Relaxed crystal structures

PbSb2S4 (R-3m), relaxed in r2SCAN:
{"group": "R-3m", "cell": {"a": 3.984, "c": 39.262}, "sites": [["Pb", "3a", 0, 0, 0], ["Sb", "6c", 0, 0, 0.4258], ["S", "6c", 0, 0, 0.1271], ["S", "6c", 0, 0, 0.2866]]}

PbBi2S4 (R-3m), relaxed in PBEsol:
{"group": "R-3m", "cell": {"a": 4.041, "c": 38.208}, "sites": [["Pb", "3a", 0, 0, 0], ["Bi", "6c", 0, 0, 0.4277], ["S", "6c", 0, 0, 0.1311], ["S", "6c", 0, 0, 0.287]]}

Bi2CdS4 (C2/m), relaxed in r2SCAN:
{"group": "C2/m", "cell": {"a": 13.143, "b": 3.995, "c": 14.958, "beta": 116.3}, "sites": [["Cd", "2a", 0, 0, 0], ["Cd", "2d", 0, 0.5, 0.5], ["Bi", "4i", 0.349, 0, 0.1305], ["Bi", "4i", 0.2885, 0, 0.6378], ["S", "4i", 0.0053, 0, 0.1797], ["S", "4i", 0.3374, 0, 0.9478], ["S", "4i", 0.1222, 0, 0.4576], ["S", "4i", 0.3295, 0, 0.3259]]}

SrBi2S4 (R-3m), relaxed in r2SCAN:
{"group": "R-3m", "cell": {"a": 4.109, "c": 39.401}, "sites": [["Sr", "3a", 0, 0, 0], ["Bi", "6c", 0, 0, 0.4261], ["S", "6c", 0, 0, 0.1277], ["S", "6c", 0, 0, 0.2883]]}

PbBi2S4 (R-3m), relaxed in PBEsol:
{"group": "R-3m", "cell": {"a": 4.04, "c": 38.934}, "sites": [["Pb", "3a", 0, 0, 0], ["Bi", "6c", 0, 0, 0.2407], ["S", "6c", 0, 0, 0.1286], ["S", "6c", 0, 0, 0.3788]]}

Bi2CdS4 (Fd-3m), relaxed in PBEsol:
{"group": "Fd-3m", "origin": 2, "cell": {"a": 11.385}, "sites": [["Cd", "8a", 0.125, 0.125, 0.125], ["Bi", "16d", 0.5, 0.5, 0.5], ["S", "32e", 0.2539, 0.2539, 0.2539]]}

La2SnS4 (I-42d), relaxed in r2SCAN:
{"group": "I-42d", "cell": {"a": 8.777, "c": 8.761}, "sites": [["Sn", "4a", 0, 0, 0], ["La", "8d", 0.3636, 0.25, 0.125], ["S", "16e", 0.0731, 0.3229, 0.9432]]}
